Relaxed crystal structures

Hg(HF)(AsF6)2 (P21/c), relaxed in r2SCAN:
{"group": "P2_1/c", "cell": {"a": 9.514, "b": 9.446, "c": 10.628, "beta": 102.88}, "sites": [["Hg", "4e", 0.2434, 0.1713, 0.4839], ["As", "4e", 0.0095, 0.6725, 0.8278], ["As", "4e", 0.4936, 0.6268, 0.2003], ["H", "4e", 0.3167, 0.0365, 0.9018], ["F", "4e", 0.036, 0.2567, 0.5357], ["F", "4e", 0.0433, 0.5879, 0.6971], ["F", "4e", 0.1003, 0.201, 0.2711], ["F", "4e", 0.1088, 0.5472, 0.9339], ["F", "4e", 0.1474, 0.072, 0.6774], ["F", "4e", 0.1543, 0.7185, 0.3469], ["F", "4e", 0.2601, 0.0742, 0.9561], ["F", "4e", 0.3544, 0.0271, 0.301], ["F", "4e", 0.3471, 0.7313, 0.1912], ["F", "4e", 0.3947, 0.5147, 0.0802], ["F", "4e", 0.4007, 0.2596, 0.6864], ["F", "4e", 0.4521, 0.5231, 0.3217], ["F", "4e", 0.4595, 0.2293, 0.4256]]}

Ca(HF)(AsF6)2 (P21/c), relaxed in r2SCAN:
{"group": "P2_1/c", "cell": {"a": 9.606, "b": 9.379, "c": 10.521, "beta": 102.75}, "sites": [["Ca", "4e", 0.2452, 0.1635, 0.4875], ["As", "4e", 0.0058, 0.6697, 0.8227], ["As", "4e", 0.4985, 0.6316, 0.2029], ["H", "4e", 0.3171, 0.0341, 0.9083], ["F", "4e", 0.0399, 0.2552, 0.5422], ["F", "4e", 0.0388, 0.5803, 0.6924], ["F", "4e", 0.106, 0.2084, 0.2809], ["F", "4e", 0.1084, 0.5462, 0.9304], ["F", "4e", 0.1475, 0.0665, 0.6773], ["F", "4e", 0.1474, 0.7189, 0.3363], ["F", "4e", 0.2614, 0.0819, 0.9577], ["F", "4e", 0.3527, 0.0302, 0.3064], ["F", "4e", 0.3569, 0.7388, 0.2023], ["F", "4e", 0.394, 0.5192, 0.0856], ["F", "4e", 0.3895, 0.2571, 0.6839], ["F", "4e", 0.4631, 0.5267, 0.3273], ["F", "4e", 0.4594, 0.2323, 0.4256]]}

Cd(HF)(AsF6)2 (P21/c), relaxed in r2SCAN:
{"group": "P2_1/c", "cell": {"a": 9.412, "b": 9.342, "c": 10.574, "beta": 104.08}, "sites": [["Cd", "4e", 0.2424, 0.1723, 0.4894], ["As", "4e", 0.008, 0.6666, 0.8232], ["As", "4e", 0.4967, 0.6245, 0.2015], ["H", "4e", 0.3131, 0.036, 0.9062], ["F", "4e", 0.0373, 0.2534, 0.5416], ["F", "4e", 0.041, 0.5792, 0.6929], ["F", "4e", 0.1049, 0.2072, 0.2802], ["F", "4e", 0.1105, 0.5407, 0.9322], ["F", "4e", 0.1505, 0.0655, 0.6819], ["F", "4e", 0.1548, 0.7232, 0.3423], ["F", "4e", 0.26, 0.0769, 0.9619], ["F", "4e", 0.3515, 0.0202, 0.2938], ["F", "4e", 0.3502, 0.7336, 0.1869], ["F", "4e", 0.3939, 0.5112, 0.0797], ["F", "4e", 0.3945, 0.2593, 0.6833], ["F", "4e", 0.4509, 0.5249, 0.3239], ["F", "4e", 0.4514, 0.2241, 0.4239]]}

Cd(HF)(AsF6)2 (P21/c), relaxed in PBE0:
{"group": "P2_1/c", "cell": {"a": 9.495, "b": 9.626, "c": 10.942, "beta": 106.16}, "sites": [["Cd", "4e", 0.2437, 0.1777, 0.4863], ["As", "4e", 0.0074, 0.6567, 0.8223], ["As", "4e", 0.4974, 0.6137, 0.2085], ["H", "4e", 0.3167, 0.0398, 0.9035], ["F", "4e", 0.0432, 0.233, 0.547], ["F", "4e", 0.0462, 0.5826, 0.6953], ["F", "4e", 0.1056, 0.2181, 0.2777], ["F", "4e", 0.1126, 0.5326, 0.927], ["F", "4e", 0.1458, 0.054, 0.6939], ["F", "4e", 0.1516, 0.7331, 0.3528], ["F", "4e", 0.2714, 0.0814, 0.9603], ["F", "4e", 0.3538, 0.0089, 0.2724], ["F", "4e", 0.3525, 0.7222, 0.1814], ["F", "4e", 0.3953, 0.5001, 0.0906], ["F", "4e", 0.396, 0.2691, 0.6801], ["F", "4e", 0.4445, 0.5266, 0.3267], ["F", "4e", 0.4442, 0.2017, 0.4121]]}

Pb(HF)(AsF6)2 (P21/c), relaxed in r2SCAN:
{"group": "P2_1/c", "cell": {"a": 10.074, "b": 9.617, "c": 11.01, "beta": 102.47}, "sites": [["Pb", "4e", 0.2452, 0.1713, 0.4779], ["As", "4e", 0.0026, 0.6751, 0.8283], ["As", "4e", 0.4922, 0.6316, 0.2051], ["H", "4e", 0.337, 0.0308, 0.8929], ["F", "4e", 0.0279, 0.2558, 0.5358], ["F", "4e", 0.0205, 0.5924, 0.6963], ["F", "4e", 0.1079, 0.2011, 0.2606], ["F", "4e", 0.1034, 0.5503, 0.9224], ["F", "4e", 0.1429, 0.0751, 0.6664], ["F", "4e", 0.1383, 0.7191, 0.3331], ["F", "4e", 0.2762, 0.0682, 0.9386], ["F", "4e", 0.3655, 0.035, 0.3102], ["F", "4e", 0.356, 0.7305, 0.2156], ["F", "4e", 0.3921, 0.5256, 0.0914], ["F", "4e", 0.3999, 0.265, 0.6839], ["F", "4e", 0.4649, 0.5199, 0.3218], ["F", "4e", 0.4734, 0.2385, 0.4141]]}

CaTaAs2F13 (P1), relaxed in r2SCAN:
{"group": "P1", "cell": {"a": 6.373, "b": 5.517, "c": 8.293, "alpha": 77.83, "beta": 81.26, "gamma": 91.14}, "sites": [["Ca", "1a", 0.015, 0.015, 0.008], ["Ta", "1a", 0.5115, 0.509, 0.0172], ["As", "1a", 0.8282, 0.8447, 0.429], ["As", "1a", 0.1625, 0.3248, 0.5951], ["F", "1a", 0.1556, -0.3431, 0.4939], ["F", "1a", 0.0043, 1.0845, 0.2977], ["F", "1a", 0.8959, 0.2937, 0.568], ["F", "1a", 0.6106, -0.0267, 0.3458], ["F", "1a", 0.0943, 0.9879, 0.7483], ["F", "1a", 0.8828, 0.6813, 0.266], ["F", "1a", 0.0974, 0.4125, 0.7908], ["F", "1a", 0.4728, 0.4694, 0.2496], ["F", "1a", 0.5451, 0.552, 0.7826], ["F", "1a", 0.3308, 0.2177, 0.0357], ["F", "1a", 0.7002, 0.7969, -0.0144], ["F", "1a", 0.2685, 0.7093, 1.0179], ["F", "1a", 0.7502, 0.3017, 0.0269]]}

YSiAs2F13 (P1), relaxed in r2SCAN:
{"group": "P1", "cell": {"a": 5.706, "b": 5.524, "c": 7.405, "alpha": 86.72, "beta": 86.09, "gamma": 90.7}, "sites": [["Y", "1a", 0.015, 0.015, 0.008], ["Si", "1a", 0.5117, 0.506, 0.0297], ["As", "1a", 0.517, 0.7765, 0.5142], ["As", "1a", 0.0541, 0.2015, 0.5471], ["F", "1a", 0.2347, 0.6467, 0.5167], ["F", "1a", -0.0376, -0.0087, 0.2885], ["F", "1a", 0.7809, 0.3181, 0.5194], ["F", "1a", 0.4588, 0.9913, 0.3434], ["F", "1a", -0.0676, 0.941, 0.6849], ["F", "1a", 0.7291, 0.7314, 0.005], ["F", "1a", 0.0612, 0.3219, 0.7724], ["F", "1a", 0.5135, 0.5173, 0.2493], ["F", "1a", 0.5136, 0.4969, 0.8101], ["F", "1a", 0.2966, 0.2826, 0.0593], ["F", "1a", 0.4145, 0.9744, 0.6858], ["F", "1a", 0.2916, 0.7247, 0.0251], ["F", "1a", 0.7235, 0.2851, 0.0344]]}
